Relaxed structures: C2/m Ni3Sn4(20-1) on P63/mmc ScAl3C3(0001)

3 cells of Ni3Sn4(20-1) on 8 of ScAl3C3(0001), with [1-32] along [41-50]; the film is strained by −2.8% and −4.5% in the plane and +3.2% along its normal. The learned potential PET-MAD placed the film on the substrate, for up to three pairs of terminations. DFT then relaxed up to 6 Å on each side of the interface, with the rest of the substrate held and the rest of the film rigid, and the same atoms of each slab alone.

The interface (72 Al, 72 C, 27 Ni, 24 Sc and 36 Sn atoms), relaxed in r2SCAN+rVV10:
231
Lattice="-8.3562 2.8947 0 -1.6712 -8.684 0 0 0 51.84" pbc="T T F"
Sc -9.906 -5.717 6.66
Sc -3.221 -5.717 6.66
Sc -4.892 -2.822 6.66
Sc -6.563 0.073 6.66
C -3.249 -7.666 7.705
C -4.92 -4.772 7.705
C -6.592 -1.877 7.705
C -8.263 1.018 7.705
C -8.447 -4.874 7.91
C -1.762 -4.874 7.91
C -3.434 -1.98 7.91
C -5.105 0.915 7.91
Al -5.111 -6.812 8.309
Al -6.782 -3.917 8.309
Al -8.453 -1.022 8.309
Al -1.768 -1.022 8.309
Al -1.577 -6.699 8.555
Al -3.249 -3.804 8.555
Al -4.92 -0.909 8.555
Al -6.591 1.985 8.555
Al -3.351 -7.726 10.423
C -5.013 -6.756 10.423
Al -5.023 -4.832 10.423
C -6.685 -3.861 10.423
Al -6.694 -1.937 10.423
C -8.356 -0.967 10.423
C -1.671 -0.967 10.423
Al -8.365 0.958 10.423
C -1.679 -6.76 10.518
Al -8.354 -4.825 10.47
Al -1.669 -4.825 10.47
C -3.351 -3.866 10.518
Al -3.341 -1.93 10.47
C -5.022 -0.971 10.518
Al -5.012 0.965 10.47
C -6.693 1.924 10.518
Al -5.014 -6.754 12.486
Al -1.671 -6.754 12.486
Al -6.685 -3.86 12.486
Al -3.343 -3.86 12.486
Al -8.356 -0.965 12.486
Al -5.014 -0.965 12.486
Al -1.671 -0.965 12.486
Al -6.685 1.93 12.486
C -3.342 -7.719 13.195
C -8.356 -4.824 13.195
C -5.014 -4.824 13.195
C -1.671 -4.824 13.195
C -6.685 -1.93 13.195
C -3.342 -1.93 13.195
C -8.356 0.965 13.195
C -5.014 0.965 13.195
Sc -6.685 -5.789 14.651
Sc -3.343 -5.789 14.651
Sc -8.356 -2.895 14.651
Sc -5.014 -2.895 14.651
Sc -1.671 -2.895 14.651
Sc -6.685 0 14.651
Sc -3.342 0 14.651
Sc 0 0 14.651
C -5.014 -6.754 16.107
C -1.671 -6.754 16.107
C -6.685 -3.86 16.107
C -3.343 -3.86 16.107
C -8.356 -0.965 16.107
C -5.014 -0.965 16.107
C -1.671 -0.965 16.107
C -6.685 1.93 16.107
Al -3.342 -7.719 16.816
Al -8.356 -4.824 16.816
Al -5.014 -4.824 16.816
Al -1.671 -4.824 16.816
Al -6.685 -1.93 16.816
Al -3.342 -1.93 16.816
Al -8.356 0.965 16.816
Al -5.014 0.965 16.816
C -3.342 -7.719 18.824
Al -5.014 -6.754 18.824
Al -1.671 -6.754 18.824
C -8.356 -4.824 18.824
C -5.014 -4.824 18.824
C -1.671 -4.824 18.824
Al -6.685 -3.86 18.824
Al -3.343 -3.86 18.824
C -6.685 -1.93 18.824
C -3.342 -1.93 18.824
Al -8.356 -0.965 18.824
Al -5.014 -0.965 18.824
Al -1.671 -0.965 18.824
C -8.356 0.965 18.824
C -5.014 0.965 18.824
Al -6.685 1.93 18.824
Al -3.342 -7.719 20.831
Al -8.356 -4.824 20.831
Al -5.014 -4.824 20.831
Al -1.671 -4.824 20.831
Al -6.685 -1.93 20.831
Al -3.342 -1.93 20.831
Al -8.356 0.965 20.831
Al -5.014 0.965 20.831
C -5.014 -6.754 21.54
C -1.671 -6.754 21.54
C -6.685 -3.86 21.54
C -3.343 -3.86 21.54
C -8.356 -0.965 21.54
C -5.014 -0.965 21.54
C -1.671 -0.965 21.54
C -6.685 1.93 21.54
Sc -6.685 -5.789 22.996
Sc -3.343 -5.789 22.996
Sc -8.356 -2.895 22.996
Sc -5.014 -2.895 22.996
Sc -1.671 -2.895 22.996
Sc -6.685 0 22.996
Sc -3.342 0 22.996
Sc 0 0 22.996
C -3.342 -7.719 24.452
C -8.356 -4.824 24.452
C -5.014 -4.824 24.452
C -1.671 -4.824 24.452
C -6.685 -1.93 24.452
C -3.342 -1.93 24.452
C -8.356 0.965 24.452
C -5.014 0.965 24.452
Al -5.014 -6.754 25.161
Al -1.671 -6.754 25.161
Al -6.685 -3.86 25.161
Al -3.343 -3.86 25.161
Al -8.356 -0.965 25.161
Al -5.014 -0.965 25.161
Al -1.671 -0.965 25.161
Al -6.685 1.93 25.161
Al -3.345 -7.721 27.032
Al -6.675 -1.931 27.03
Al -5.013 -4.813 27.055
C -6.686 -3.856 27.108
Al -3.358 -1.936 27.139
Al -8.356 0.957 27.092
C -1.693 -6.763 27.189
C -4.987 -6.734 27.185
C -3.337 -3.862 27.189
C -8.333 -0.968 27.189
C -5.018 -0.957 27.19
C -1.683 -0.969 27.199
C -6.695 1.921 27.178
Al -8.369 -4.827 27.288
Al -1.651 -4.83 27.304
Al -4.997 0.99 27.33
Al -6.669 -3.838 29.06
Al -1.771 -6.821 29.225
Al -4.908 -6.664 29.214
Al -3.409 -3.961 29.197
Al -8.245 -0.954 29.224
Al -5.132 -0.955 29.204
Al -1.633 -0.934 29.211
Al -6.766 1.895 29.198
C -8.315 -4.794 29.727
C -1.62 -4.823 29.823
C -8.431 0.916 29.847
C -4.955 1.022 29.775
C -5.1 -4.771 29.875
C -6.688 -2.029 29.902
C -3.415 -7.775 29.96
C -3.405 -1.95 29.984
Sc -6.738 -5.778 31.111
Sc -8.432 -2.976 31.156
Sc -1.822 -3.008 31.211
Sc -3.437 -0.01 31.203
Sn -5.174 -2.917 31.369
Sn -7.747 1.397 31.902
Sn -2.492 -7.667 32.067
Ni -8.414 -5.373 33.284
Sn -3.735 -5.362 33.302
Ni -1.448 -1.26 33.395
Sn -8.53 -0.884 33.469
Sn -5.222 1.063 33.452
Ni -4.894 -3.285 33.758
Ni -1.339 -6.03 33.876
Ni -4.373 -7.735 33.951
Ni -6.149 -1.149 34.26
Sn -7.254 -3.457 34.522
Ni -5.902 -5.609 34.649
Ni -2.423 -3.607 34.617
Sn -3.649 -1.33 34.665
Ni -7.475 1.132 34.75
Sn -2.079 -8.185 35.062
Sn -7.729 -6.101 36.338
Sn -4.441 -4.128 36.277
Sn -1.086 -2.27 36.325
Sn -1.576 -5.252 36.434
Sn -4.905 -7.151 36.464
Sn -6.581 -0.42 36.583
Sn -2.206 -8.008 37.894
Sn -7.22 -3.184 37.894
Sn -3.877 -1.254 37.894
Ni -3.512 -5.731 38.216
Ni -8.525 -0.906 38.216
Ni -5.183 1.023 38.216
Ni -8.177 -5.385 38.696
Ni -4.835 -3.455 38.696
Ni -1.492 -1.525 38.696
Ni -9.498 -3.107 39.179
Ni -6.156 -1.177 39.179
Ni -2.813 0.753 39.179
Sn -5.792 -5.653 39.502
Sn -2.449 -3.723 39.502
Sn -7.463 1.101 39.502
Sn -3.065 -6.528 40.867
Sn -8.078 -1.704 40.867
Sn -4.736 0.226 40.867
Sn -8.591 -4.673 41.067
Sn -5.248 -2.744 41.067
Sn -1.906 -0.814 41.067
Sn -5.835 -5.587 42.498
Sn -2.493 -3.657 42.498
Sn -7.507 1.167 42.498
Ni -2.175 -8.067 42.696
Ni -7.188 -3.242 42.696
Ni -3.846 -1.313 42.696
Ni -3.46 -5.841 43.29
Ni -8.473 -1.016 43.29
Ni -5.131 0.913 43.29
Ni -8.139 -5.456 43.542
Ni -4.797 -3.526 43.542
Ni -1.454 -1.596 43.542
Sn -9.413 -3.249 44.117
Sn -6.07 -1.32 44.117
Sn -2.728 0.61 44.117
Sn -6.556 -4.338 45.258
Sn -3.213 -2.409 45.258
Sn -8.227 2.416 45.258

The strained slab of C2/m Ni3Sn4(20-1) alone (27 Ni and 36 Sn atoms), relaxed in r2SCAN+rVV10:
63
Lattice="-8.3562 2.8947 0 -1.6712 -8.684 0 0 0 26.88" pbc="T T F"
Sn -1.993 -8.383 6.849
Sn -6.992 -3.578 6.848
Sn -3.655 -1.638 6.851
Sn -3.596 -5.6 7.982
Sn -8.61 -0.776 7.982
Sn -5.267 1.153 7.992
Ni -8.204 -5.342 8.455
Ni -4.856 -3.408 8.452
Ni -1.521 -1.481 8.451
Ni -9.501 -3.091 8.759
Ni -6.16 -1.161 8.756
Ni -2.815 0.77 8.756
Ni -5.789 -5.655 9.355
Ni -2.446 -3.731 9.359
Ni -7.465 1.094 9.358
Sn -2.101 -8.189 9.738
Sn -7.116 -3.363 9.736
Sn -3.773 -1.432 9.742
Sn -7.728 -6.162 11.039
Sn -4.386 -4.232 11.04
Sn -1.043 -2.303 11.04
Sn -4.905 -7.19 11.217
Sn -1.562 -5.261 11.22
Sn -6.575 -0.435 11.218
Sn -2.19 -8.041 12.637
Sn -7.203 -3.217 12.637
Sn -3.861 -1.287 12.637
Ni -3.495 -5.764 12.959
Ni -8.509 -0.939 12.959
Ni -5.166 0.99 12.959
Ni -8.161 -5.418 13.439
Ni -4.818 -3.488 13.439
Ni -1.476 -1.558 13.439
Ni -9.482 -3.14 13.921
Ni -6.139 -1.21 13.921
Ni -2.797 0.719 13.921
Sn -5.775 -5.686 14.245
Sn -2.433 -3.756 14.245
Sn -7.446 1.068 14.245
Sn -3.048 -6.561 15.61
Sn -8.062 -1.737 15.61
Sn -4.719 0.193 15.61
Sn -8.574 -4.706 15.81
Sn -5.232 -2.777 15.81
Sn -1.889 -0.847 15.81
Sn -5.819 -5.62 17.241
Sn -2.477 -3.69 17.241
Sn -7.49 1.134 17.241
Ni -2.158 -8.1 17.439
Ni -7.172 -3.276 17.439
Ni -3.829 -1.346 17.439
Ni -3.443 -5.874 18.033
Ni -8.457 -1.049 18.033
Ni -5.115 0.88 18.033
Ni -8.123 -5.489 18.285
Ni -4.78 -3.559 18.285
Ni -1.438 -1.63 18.285
Sn -9.396 -3.283 18.86
Sn -6.054 -1.353 18.86
Sn -2.711 0.577 18.86
Sn -6.54 -4.371 20.001
Sn -3.197 -2.442 20.001
Sn -8.211 2.383 20.001

The interface (72 Al, 72 C, 27 Ni, 24 Sc and 36 Sn atoms), relaxed in r2SCAN+rVV10:
231
Lattice="-8.3562 2.8947 0 -1.6712 -8.684 0 0 0 51.84" pbc="T T F"
Sc -9.906 -5.717 6.748
Sc -3.221 -5.717 6.748
Sc -4.892 -2.822 6.748
Sc -6.563 0.073 6.748
C -3.249 -7.666 7.792
C -4.92 -4.772 7.792
C -6.592 -1.877 7.792
C -8.263 1.018 7.792
C -8.447 -4.874 7.998
C -1.762 -4.874 7.998
C -3.434 -1.98 7.998
C -5.105 0.915 7.998
Al -5.111 -6.812 8.397
Al -6.782 -3.917 8.397
Al -8.453 -1.022 8.397
Al -1.768 -1.022 8.397
Al -1.577 -6.699 8.643
Al -3.249 -3.804 8.643
Al -4.92 -0.909 8.643
Al -6.591 1.985 8.643
Al -3.351 -7.726 10.511
C -5.013 -6.756 10.511
Al -5.023 -4.832 10.511
C -6.685 -3.861 10.511
Al -6.694 -1.937 10.511
C -8.356 -0.967 10.511
C -1.671 -0.967 10.511
Al -8.365 0.958 10.511
C -1.679 -6.76 10.606
Al -8.354 -4.825 10.558
Al -1.669 -4.825 10.558
C -3.351 -3.866 10.606
Al -3.341 -1.93 10.558
C -5.022 -0.971 10.606
Al -5.012 0.965 10.558
C -6.693 1.924 10.606
Al -5.014 -6.754 12.574
Al -1.671 -6.754 12.574
Al -6.685 -3.86 12.574
Al -3.343 -3.86 12.574
Al -8.356 -0.965 12.574
Al -5.014 -0.965 12.574
Al -1.671 -0.965 12.574
Al -6.685 1.93 12.574
C -3.342 -7.719 13.283
C -8.356 -4.824 13.283
C -5.014 -4.824 13.283
C -1.671 -4.824 13.283
C -6.685 -1.93 13.283
C -3.342 -1.93 13.283
C -8.356 0.965 13.283
C -5.014 0.965 13.283
Sc -6.685 -5.789 14.739
Sc -3.343 -5.789 14.739
Sc -8.356 -2.895 14.739
Sc -5.014 -2.895 14.739
Sc -1.671 -2.895 14.739
Sc -6.685 0 14.739
Sc -3.342 0 14.739
Sc 0 0 14.739
C -5.014 -6.754 16.195
C -1.671 -6.754 16.195
C -6.685 -3.86 16.195
C -3.343 -3.86 16.195
C -8.356 -0.965 16.195
C -5.014 -0.965 16.195
C -1.671 -0.965 16.195
C -6.685 1.93 16.195
Al -3.342 -7.719 16.904
Al -8.356 -4.824 16.904
Al -5.014 -4.824 16.904
Al -1.671 -4.824 16.904
Al -6.685 -1.93 16.904
Al -3.342 -1.93 16.904
Al -8.356 0.965 16.904
Al -5.014 0.965 16.904
C -3.342 -7.719 18.912
Al -5.014 -6.754 18.912
Al -1.671 -6.754 18.912
C -8.356 -4.824 18.912
C -5.014 -4.824 18.912
C -1.671 -4.824 18.912
Al -6.685 -3.86 18.912
Al -3.343 -3.86 18.912
C -6.685 -1.93 18.912
C -3.342 -1.93 18.912
Al -8.356 -0.965 18.912
Al -5.014 -0.965 18.912
Al -1.671 -0.965 18.912
C -8.356 0.965 18.912
C -5.014 0.965 18.912
Al -6.685 1.93 18.912
Al -3.342 -7.719 20.919
Al -8.356 -4.824 20.919
Al -5.014 -4.824 20.919
Al -1.671 -4.824 20.919
Al -6.685 -1.93 20.919
Al -3.342 -1.93 20.919
Al -8.356 0.965 20.919
Al -5.014 0.965 20.919
C -5.014 -6.754 21.628
C -1.671 -6.754 21.628
C -6.685 -3.86 21.628
C -3.343 -3.86 21.628
C -8.356 -0.965 21.628
C -5.014 -0.965 21.628
C -1.671 -0.965 21.628
C -6.685 1.93 21.628
Sc -6.685 -5.789 23.084
Sc -3.343 -5.789 23.084
Sc -8.356 -2.895 23.084
Sc -5.014 -2.895 23.084
Sc -1.671 -2.895 23.084
Sc -6.685 0 23.084
Sc -3.342 0 23.084
Sc 0 0 23.084
C -3.342 -7.719 24.54
C -8.356 -4.824 24.54
C -5.014 -4.824 24.54
C -1.671 -4.824 24.54
C -6.685 -1.93 24.54
C -3.342 -1.93 24.54
C -8.356 0.965 24.54
C -5.014 0.965 24.54
Al -5.014 -6.754 25.249
Al -1.671 -6.754 25.249
Al -6.685 -3.86 25.249
Al -3.343 -3.86 25.249
Al -8.356 -0.965 25.249
Al -5.014 -0.965 25.249
Al -1.671 -0.965 25.249
Al -6.685 1.93 25.249
Al -8.341 0.959 27.123
C -5.043 -6.776 27.22
Al -1.685 -4.837 27.229
C -6.7 -3.846 27.203
C -1.652 -0.994 27.225
Al -5.033 0.954 27.159
C -1.669 -6.76 27.269
Al -5.025 -4.832 27.334
C -3.343 -3.858 27.255
Al -6.692 -1.905 27.339
C -8.38 -0.956 27.26
C -5.02 -0.948 27.322
C -6.688 1.906 27.349
Al -3.349 -7.736 27.397
Al -8.357 -4.842 27.423
Al -3.35 -1.919 27.468
Al -4.982 -6.746 29.206
Al -6.621 -3.76 29.158
Al -1.506 -1.002 29.207
Al -1.755 -6.812 29.332
Al -3.425 -3.927 29.286
Al -8.325 -0.89 29.287
Al -5.111 -0.993 29.493
Al -6.769 1.861 29.555
C -3.405 -7.789 29.661
C -5.078 -4.855 29.663
C -6.796 -1.957 29.845
C -8.274 -4.787 29.917
C -3.284 -1.906 29.863
C -1.714 -4.854 30.053
C -8.44 0.885 30.133
C -4.914 1.029 30.324
Sc -6.433 -5.47 31.129
Sc -8.339 -2.942 31.125
Sc -2.992 0.011 31.121
Sc -1.866 -2.929 31.196
Sn -3.11 -5.566 32.459
Sn -7.948 -0.529 32.825
Sn -5.104 1.04 32.816
Ni -4.343 -3.491 33.248
Ni -7.842 -5.335 33.346
Ni -1.034 -1.369 33.267
Ni -4.199 -7.72 33.543
Ni -9.094 -2.846 33.635
Ni -5.747 -1.114 33.798
Ni -5.407 -5.652 34.044
Sn -1.787 -7.943 34.105
Ni -1.983 -3.651 34.084
Sn -6.676 -3.343 34.07
Sn -3.328 -1.379 34.068
Ni -7.104 1.264 34.319
Sn -7.32 -6.009 35.834
Sn -3.995 -4.152 35.751
Sn -0.705 -2.179 35.814
Sn -4.503 -7.122 36.005
Sn -1.162 -5.161 36.044
Sn -6.206 -0.328 36.104
Sn -1.804 -7.932 37.316
Sn -6.806 -3.127 37.291
Sn -3.469 -1.194 37.293
Ni -3.112 -5.675 37.732
Ni -4.762 1.081 37.748
Ni -8.129 -0.86 37.766
Ni -7.77 -5.315 38.165
Ni -4.428 -3.386 38.165
Ni -1.085 -1.456 38.165
Ni -9.091 -3.038 38.647
Ni -5.749 -1.108 38.647
Ni -2.406 0.822 38.647
Sn -5.385 -5.583 38.971
Sn -2.042 -3.654 38.971
Sn -7.056 1.171 38.971
Sn -2.66 -6.455 40.306
Sn -7.674 -1.63 40.306
Sn -4.331 0.3 40.306
Sn -8.183 -4.605 40.55
Sn -4.841 -2.676 40.55
Sn -1.498 -0.746 40.55
Sn -5.459 -5.464 42.012
Sn -2.117 -3.534 42.012
Sn -7.13 1.29 42.012
Ni -1.76 -8.011 42.184
Ni -6.773 -3.187 42.184
Ni -3.431 -1.257 42.184
Ni -3.055 -5.769 42.684
Ni -8.069 -0.944 42.684
Ni -4.726 0.986 42.684
Ni -7.733 -5.385 43.15
Ni -4.391 -3.455 43.15
Ni -1.048 -1.526 43.15
Sn -9.032 -3.136 43.568
Sn -5.69 -1.206 43.568
Sn -2.347 0.723 43.568
Sn -9.693 -5.855 44.934
Sn -6.35 -3.925 44.934
Sn -3.008 -1.996 44.934
Sn -3.457 -5.081 45.118
Sn -8.47 -0.256 45.118
Sn -5.128 1.674 45.118

The strained slab of C2/m Ni3Sn4(20-1) alone (27 Ni and 36 Sn atoms), relaxed in r2SCAN+rVV10:
63
Lattice="-8.3562 2.8947 0 -1.6712 -8.684 0 0 0 25.6" pbc="T T F"
Sn -3.235 -5.525 6.576
Sn -8.248 -0.7 6.576
Sn -4.907 1.23 6.576
Sn -1.748 -8.101 7.212
Sn -6.761 -3.277 7.209
Sn -3.418 -1.347 7.199
Ni -7.757 -5.411 7.276
Ni -4.415 -3.481 7.275
Ni -1.072 -1.551 7.275
Ni -4.172 -7.763 7.392
Ni -9.185 -2.938 7.393
Ni -5.842 -1.008 7.392
Ni -5.413 -5.611 7.997
Ni -2.071 -3.681 7.997
Ni -7.085 1.143 7.997
Sn -7.395 -6.038 9.649
Sn -4.052 -4.108 9.649
Sn -0.711 -2.179 9.649
Sn -4.495 -7.201 9.797
Sn -1.153 -5.271 9.797
Sn -6.166 -0.447 9.797
Sn -1.818 -7.981 11.157
Sn -6.831 -3.156 11.157
Sn -3.489 -1.227 11.157
Ni -3.123 -5.719 11.523
Ni -8.136 -0.894 11.523
Ni -4.794 1.036 11.523
Ni -7.784 -5.361 11.997
Ni -4.442 -3.431 11.997
Ni -1.099 -1.501 11.997
Ni -9.106 -3.083 12.479
Ni -5.763 -1.153 12.479
Ni -2.421 0.777 12.479
Sn -5.399 -5.629 12.802
Sn -2.057 -3.699 12.802
Sn -7.07 1.125 12.802
Sn -2.675 -6.5 14.138
Sn -7.688 -1.676 14.138
Sn -4.346 0.254 14.138
Sn -8.197 -4.651 14.382
Sn -4.855 -2.721 14.382
Sn -1.513 -0.791 14.382
Sn -5.474 -5.509 15.844
Sn -2.131 -3.58 15.844
Sn -7.145 1.245 15.844
Ni -1.774 -8.057 16.016
Ni -6.788 -3.232 16.016
Ni -3.445 -1.303 16.016
Ni -3.069 -5.814 16.516
Ni -8.083 -0.99 16.516
Ni -4.741 0.94 16.516
Ni -7.748 -5.431 16.982
Ni -4.405 -3.501 16.982
Ni -1.063 -1.571 16.982
Sn -9.046 -3.182 17.399
Sn -5.704 -1.252 17.399
Sn -2.362 0.678 17.399
Sn -6.365 -3.971 18.766
Sn -3.022 -2.041 18.766
Sn -8.036 2.783 18.766
Sn -3.471 -5.126 18.95
Sn -8.485 -0.302 18.95
Sn -5.142 1.628 18.95

The interface (72 Al, 72 C, 27 Ni, 24 Sc and 36 Sn atoms), relaxed in r2SCAN+rVV10:
231
Lattice="-8.3562 2.8947 0 -1.6712 -8.684 0 0 0 53.76" pbc="T T F"
Sc -9.906 -5.717 7.438
Sc -3.221 -5.717 7.438
Sc -4.892 -2.822 7.438
Sc -6.563 0.073 7.438
C -3.249 -7.666 8.483
C -4.92 -4.772 8.483
C -6.592 -1.877 8.483
C -8.263 1.018 8.483
C -8.447 -4.874 8.688
C -1.762 -4.874 8.688
C -3.434 -1.98 8.688
C -5.105 0.915 8.688
Al -5.111 -6.812 9.087
Al -6.782 -3.917 9.087
Al -8.453 -1.022 9.087
Al -1.768 -1.022 9.087
Al -1.577 -6.699 9.333
Al -3.249 -3.804 9.333
Al -4.92 -0.909 9.333
Al -6.591 1.985 9.333
Al -3.351 -7.726 11.202
C -5.013 -6.756 11.201
Al -8.354 -4.825 11.248
Al -5.023 -4.832 11.202
Al -1.669 -4.825 11.248
C -6.685 -3.861 11.201
Al -6.694 -1.937 11.202
Al -3.341 -1.93 11.248
C -8.356 -0.967 11.201
C -1.671 -0.967 11.201
Al -8.365 0.958 11.202
Al -5.012 0.965 11.248
C -1.679 -6.76 11.296
C -3.351 -3.866 11.296
C -5.022 -0.971 11.296
C -6.693 1.924 11.296
Al -5.014 -6.754 13.264
Al -1.671 -6.754 13.264
Al -6.685 -3.86 13.264
Al -3.343 -3.86 13.264
Al -8.356 -0.965 13.264
Al -5.014 -0.965 13.264
Al -1.671 -0.965 13.264
Al -6.685 1.93 13.264
C -3.342 -7.719 13.973
C -8.356 -4.824 13.973
C -5.014 -4.824 13.973
C -1.671 -4.824 13.973
C -6.685 -1.93 13.973
C -3.342 -1.93 13.973
C -8.356 0.965 13.973
C -5.014 0.965 13.973
Sc -6.685 -5.789 15.429
Sc -3.343 -5.789 15.429
Sc -8.356 -2.895 15.429
Sc -5.014 -2.895 15.429
Sc -1.671 -2.895 15.429
Sc -6.685 0 15.429
Sc -3.342 0 15.429
Sc 0 0 15.429
C -5.014 -6.754 16.885
C -1.671 -6.754 16.885
C -6.685 -3.86 16.885
C -3.343 -3.86 16.885
C -8.356 -0.965 16.885
C -5.014 -0.965 16.885
C -1.671 -0.965 16.885
C -6.685 1.93 16.885
Al -3.342 -7.719 17.594
Al -8.356 -4.824 17.594
Al -5.014 -4.824 17.594
Al -1.671 -4.824 17.594
Al -6.685 -1.93 17.594
Al -3.342 -1.93 17.594
Al -8.356 0.965 17.594
Al -5.014 0.965 17.594
C -3.342 -7.719 19.602
Al -5.014 -6.754 19.602
Al -1.671 -6.754 19.602
C -8.356 -4.824 19.602
C -5.014 -4.824 19.602
C -1.671 -4.824 19.602
Al -6.685 -3.86 19.602
Al -3.343 -3.86 19.602
C -6.685 -1.93 19.602
C -3.342 -1.93 19.602
Al -8.356 -0.965 19.602
Al -5.014 -0.965 19.602
Al -1.671 -0.965 19.602
C -8.356 0.965 19.602
C -5.014 0.965 19.602
Al -6.685 1.93 19.602
Al -3.342 -7.719 21.61
Al -8.356 -4.824 21.61
Al -5.014 -4.824 21.61
Al -1.671 -4.824 21.61
Al -6.685 -1.93 21.61
Al -3.342 -1.93 21.61
Al -8.356 0.965 21.61
Al -5.014 0.965 21.61
C -5.014 -6.754 22.319
C -1.671 -6.754 22.319
C -6.685 -3.86 22.319
C -3.343 -3.86 22.319
C -8.356 -0.965 22.319
C -5.014 -0.965 22.319
C -1.671 -0.965 22.319
C -6.685 1.93 22.319
Sc -6.685 -5.789 23.775
Sc -3.343 -5.789 23.775
Sc -8.356 -2.895 23.775
Sc -5.014 -2.895 23.775
Sc -1.671 -2.895 23.775
Sc -6.685 0 23.775
Sc -3.342 0 23.775
Sc 0 0 23.775
C -3.342 -7.719 25.23
C -8.356 -4.824 25.23
C -5.014 -4.824 25.23
C -1.671 -4.824 25.23
C -6.685 -1.93 25.23
C -3.342 -1.93 25.23
C -8.356 0.965 25.23
C -5.014 0.965 25.23
Al -5.014 -6.754 25.939
Al -1.671 -6.754 25.939
Al -6.685 -3.86 25.939
Al -3.343 -3.86 25.939
Al -8.356 -0.965 25.939
Al -5.014 -0.965 25.939
Al -1.671 -0.965 25.939
Al -6.685 1.93 25.939
C -5.026 -6.746 27.902
Al -5.013 -4.822 27.874
C -6.685 -3.873 27.906
C -8.368 -0.963 27.906
C -1.678 -0.978 27.905
Al -8.358 0.964 27.909
C -1.674 -6.756 27.966
C -3.352 -3.863 27.985
C -5.016 -0.966 27.973
C -6.695 1.924 27.974
Al -3.352 -7.724 28.078
Al -8.362 -4.83 28.124
Al -1.681 -4.829 28.113
Al -6.691 -1.936 28.087
Al -3.354 -1.935 28.075
Al -5.023 0.961 28.131
Al -4.942 -6.639 29.891
Al -6.56 -3.855 29.904
Al -1.566 -0.96 29.901
Al -8.284 -0.87 29.902
Al -1.767 -6.813 30.067
Al -3.458 -3.915 30.113
Al -5.101 -1.027 30.09
Al -6.807 1.863 30.087
C -3.438 -7.768 30.397
C -6.775 -1.989 30.414
C -8.291 -4.8 30.602
C -1.613 -4.789 30.631
C -8.442 0.917 30.621
C -4.954 1.014 30.594
C -5.094 -4.871 30.668
C -3.276 -1.893 30.679
Sc -8.287 -2.852 31.728
Sc -3.238 0.085 31.734
Sc -6.654 -5.779 31.867
Sc -1.596 -2.856 31.886
Sn -3.113 -6.141 33.891
Sn -5.154 -2.483 34.089
Sn -7.963 -1.149 34.176
Sn -4.859 0.615 34.208
Sn -8.484 -4.389 34.318
Sn -1.827 -0.586 34.309
Sn -5.838 -5.184 35.547
Sn -2.486 -3.27 35.51
Sn -7.49 1.566 35.703
Ni -2.117 -7.761 35.918
Ni -7.117 -2.882 36.032
Ni -3.821 -1.005 36.036
Ni -3.456 -5.448 36.414
Ni -8.484 -0.606 36.576
Ni -5.124 1.339 36.599
Ni -8.092 -5.091 36.983
Ni -4.742 -3.208 36.954
Ni -1.434 -1.257 36.972
Sn -4.381 -7.657 37.148
Sn -9.433 -2.847 37.148
Sn -6.062 -0.913 37.231
Sn -1.687 -8.508 38.636
Sn -6.676 -3.691 38.635
Sn -3.353 -1.778 38.634
Sn -7.217 -6.638 38.929
Sn -3.85 -4.757 38.855
Sn -8.892 0.108 38.916
Sn -4.479 -7.517 40.233
Sn -1.136 -5.587 40.233
Sn -6.15 -0.763 40.233
Ni -5.798 -5.248 40.555
Ni -2.456 -3.318 40.555
Ni -7.469 1.506 40.555
Ni -2.094 -7.789 41.035
Ni -7.108 -2.964 41.035
Ni -3.765 -1.034 41.035
Ni -3.406 -5.506 41.517
Ni -8.42 -0.681 41.517
Ni -5.077 1.249 41.517
Sn -8.064 -5.173 41.889
Sn -4.721 -3.243 41.889
Sn -1.379 -1.314 41.889
Sn -5.345 -6.01 43.203
Sn -2.002 -4.08 43.203
Sn -7.016 0.744 43.203
Sn -2.498 -7.084 43.379
Sn -7.511 -2.26 43.379
Sn -4.169 -0.33 43.379
Ni -4.443 -7.575 45.027
Ni -1.101 -5.645 45.027
Sn -8.1 -5.099 45.018
Sn -4.758 -3.169 45.018
Sn -1.415 -1.239 45.018
Ni -6.114 -0.821 45.027
Ni -5.696 -5.404 45.621
Ni -2.354 -3.474 45.621
Ni -7.367 1.35 45.621
Ni -2.066 -7.83 45.761
Ni -7.08 -3.006 45.761
Ni -3.738 -1.076 45.761
Sn -3.291 -5.713 46.397
Sn -8.304 -0.889 46.397
Sn -4.962 1.041 46.397
